Relaxed structures: Pmmn Ag3Sn(100) on Fm-3m Cu(100)

3 cells of Ag3Sn(100) on 14 of Cu(100), with [001] along [011]; the film is strained by −2.2% and −2.3% in the plane and +2.9% along its normal. The learned potential PET-MAD placed the film on the substrate, for up to three pairs of terminations. DFT then relaxed up to 6 Å on each side of the interface, with the rest of the substrate held and the rest of the film rigid, and the same atoms of each slab alone.

The interface (45 Ag, 98 Cu and 15 Sn atoms), relaxed in r2SCAN+rVV10:
158
Lattice="5.0479 0 0 0 17.6675 0 0 0 35.84" pbc="T T F"
Cu 0 -0.001 6.553
Cu 2.524 -0.001 6.553
Cu 0 2.523 6.553
Cu 2.524 2.523 6.553
Cu 0 5.047 6.553
Cu 2.524 5.047 6.553
Cu 0 7.571 6.553
Cu 2.524 7.571 6.553
Cu 0 10.095 6.553
Cu 2.524 10.095 6.553
Cu 0 12.618 6.553
Cu 2.524 12.618 6.553
Cu 0 15.142 6.553
Cu 2.524 15.142 6.553
Cu 1.261 1.261 8.271
Cu 3.785 1.261 8.271
Cu 1.261 3.784 8.271
Cu 3.785 3.784 8.271
Cu 1.261 6.308 8.271
Cu 3.785 6.308 8.271
Cu 1.261 8.832 8.271
Cu 3.785 8.832 8.271
Cu 1.261 11.356 8.271
Cu 3.785 11.356 8.271
Cu 1.261 13.88 8.271
Cu 3.785 13.88 8.271
Cu 1.261 16.404 8.271
Cu 3.785 16.404 8.271
Cu 0.001 0.001 10.048
Cu 2.525 0.001 10.048
Cu 0.001 2.525 10.048
Cu 2.525 2.525 10.048
Cu 0.001 5.049 10.048
Cu 2.525 5.049 10.048
Cu 0.001 7.573 10.048
Cu 2.525 7.573 10.048
Cu 0.001 10.097 10.048
Cu 2.525 10.097 10.048
Cu 0.001 12.62 10.048
Cu 2.525 12.62 10.048
Cu 0.001 15.145 10.048
Cu 2.525 15.145 10.048
Cu 1.262 1.262 11.802
Cu 3.786 1.262 11.802
Cu 1.262 3.786 11.802
Cu 3.786 3.786 11.802
Cu 1.262 6.31 11.802
Cu 3.786 6.31 11.802
Cu 1.262 8.834 11.802
Cu 3.786 8.834 11.802
Cu 1.262 11.358 11.802
Cu 3.786 11.358 11.802
Cu 1.262 13.882 11.802
Cu 3.786 13.882 11.802
Cu 1.262 16.406 11.802
Cu 3.786 16.406 11.802
Cu 0.002 2.526 13.58
Cu 2.523 2.526 13.579
Cu 2.528 5.052 13.581
Cu 5.042 5.051 13.584
Cu 2.524 7.569 13.585
Cu 5.046 7.569 13.586
Cu 2.526 10.092 13.578
Cu 5.044 10.093 13.58
Cu 0.004 12.621 13.58
Cu 2.522 12.621 13.579
Cu 0.005 15.147 13.583
Cu 2.522 15.146 13.583
Cu 0.004 17.662 13.581
Cu 2.523 17.664 13.581
Cu 3.788 1.262 15.347
Cu 1.264 11.361 15.35
Cu 1.264 1.253 15.358
Cu 1.263 3.787 15.352
Cu 3.782 3.79 15.362
Cu 1.262 6.309 15.365
Cu 3.782 6.315 15.386
Cu 1.262 8.834 15.357
Cu 3.782 8.824 15.372
Cu 3.784 11.356 15.351
Cu 1.264 13.889 15.372
Cu 3.789 13.883 15.353
Cu 1.266 16.403 15.381
Cu 3.788 16.404 15.364
Cu 2.538 0.012 17.145
Cu 5.043 0.019 17.139
Cu 0.007 2.518 17.11
Cu 2.518 2.505 17.117
Cu 0.014 5.042 17.136
Cu 2.501 5.036 17.147
Cu 0.007 10.095 17.116
Cu 2.509 10.106 17.128
Cu 0.001 12.616 17.119
Cu 2.529 12.629 17.124
Cu 0.02 7.579 17.153
Cu 2.501 7.582 17.157
Cu 2.542 15.132 17.155
Cu 5.043 15.131 17.151
Ag 3.805 1.736 19.316
Ag 1.262 3.32 19.31
Ag 1.253 6.249 19.252
Ag 1.254 9.089 19.268
Ag 3.81 13.626 19.269
Sn 3.814 16.5 19.261
Ag 1.27 0.404 19.428
Sn 3.796 4.689 19.409
Sn 3.8 10.711 19.352
Ag 1.268 12.065 19.381
Ag 3.791 7.702 19.461
Ag 1.275 15.004 19.466
Ag 4.616 0.301 21.807
Sn 2.08 1.813 21.84
Ag 4.634 3.25 21.804
Ag 2.06 4.754 21.817
Ag 4.625 6.2 21.818
Sn 2.047 7.686 21.82
Ag 4.626 9.19 21.813
Ag 2.07 10.613 21.815
Ag 4.629 12.12 21.802
Ag 4.612 15.063 21.81
Ag 2.073 16.529 21.832
Sn 2.085 13.565 21.853
Ag 1.252 0.333 24.282
Ag 3.818 1.798 24.283
Ag 1.255 3.264 24.283
Sn 3.797 4.743 24.283
Ag 1.252 6.222 24.282
Ag 3.818 7.688 24.283
Ag 1.255 9.153 24.283
Sn 3.797 10.632 24.283
Ag 1.252 12.111 24.282
Ag 3.818 13.577 24.283
Ag 1.255 15.042 24.283
Sn 3.797 16.521 24.283
Sn 2.078 1.8 26.73
Sn 2.078 7.69 26.73
Sn 2.078 13.579 26.73
Ag 4.619 0.292 26.76
Ag 4.619 3.306 26.76
Ag 2.113 4.744 26.753
Ag 4.619 6.181 26.76
Ag 4.619 9.196 26.76
Ag 2.113 10.633 26.753
Ag 4.619 12.071 26.76
Ag 4.619 15.085 26.76
Ag 2.113 16.523 26.753
Ag 1.278 0.321 29.164
Ag 3.823 1.8 29.19
Ag 1.279 3.279 29.163
Ag 1.278 6.21 29.164
Ag 3.823 7.689 29.19
Ag 1.279 9.168 29.163
Ag 1.278 12.099 29.164
Ag 3.823 13.578 29.19
Ag 1.279 15.057 29.163
Sn 3.826 4.746 29.418
Sn 3.826 10.636 29.418
Sn 3.826 16.525 29.418

The strained slab of Pmmn Ag3Sn(100) alone (45 Ag and 15 Sn atoms), relaxed in r2SCAN+rVV10:
60
Lattice="5.0479 0 0 0 17.6675 0 0 0 24" pbc="T T F"
Sn 3.829 4.739 6.954
Sn 3.829 10.628 6.954
Sn 3.829 16.518 6.954
Ag 1.287 0.306 7.094
Ag 3.835 1.795 7.089
Ag 1.288 3.282 7.094
Ag 1.288 6.196 7.093
Ag 3.836 7.684 7.089
Ag 1.288 9.172 7.095
Ag 1.288 12.085 7.094
Ag 3.836 13.573 7.089
Ag 1.288 15.06 7.094
Ag 4.612 0.292 9.528
Sn 2.061 1.794 9.523
Ag 4.613 3.297 9.53
Ag 2.091 4.739 9.543
Ag 4.613 6.181 9.528
Sn 2.062 7.684 9.524
Ag 4.613 9.186 9.529
Ag 2.091 10.629 9.544
Ag 4.613 12.071 9.528
Sn 2.062 13.573 9.524
Ag 4.613 15.075 9.528
Ag 2.091 16.517 9.544
Ag 1.253 0.33 11.999
Ag 3.82 1.795 12
Ag 1.257 3.261 12.001
Sn 3.798 4.74 12
Ag 1.253 6.219 11.999
Ag 3.82 7.684 12
Ag 1.257 9.15 12.001
Sn 3.798 10.629 12
Ag 1.253 12.108 11.999
Ag 3.82 13.573 12
Ag 1.257 15.039 12.001
Sn 3.798 16.518 12
Sn 2.079 1.797 14.447
Sn 2.079 7.686 14.447
Sn 2.079 13.575 14.447
Ag 4.621 0.289 14.477
Ag 4.62 3.303 14.477
Ag 2.115 4.741 14.47
Ag 4.621 6.178 14.477
Ag 4.62 9.192 14.477
Ag 2.115 10.63 14.47
Ag 4.621 12.068 14.477
Ag 4.62 15.082 14.477
Ag 2.115 16.519 14.47
Ag 1.279 0.317 16.881
Ag 3.825 1.796 16.907
Ag 1.28 3.276 16.881
Ag 1.279 6.207 16.881
Ag 3.825 7.686 16.907
Ag 1.28 9.165 16.881
Ag 1.279 12.096 16.881
Ag 3.825 13.575 16.907
Ag 1.28 15.054 16.881
Sn 3.827 4.743 17.135
Sn 3.827 10.632 17.135
Sn 3.827 16.521 17.135
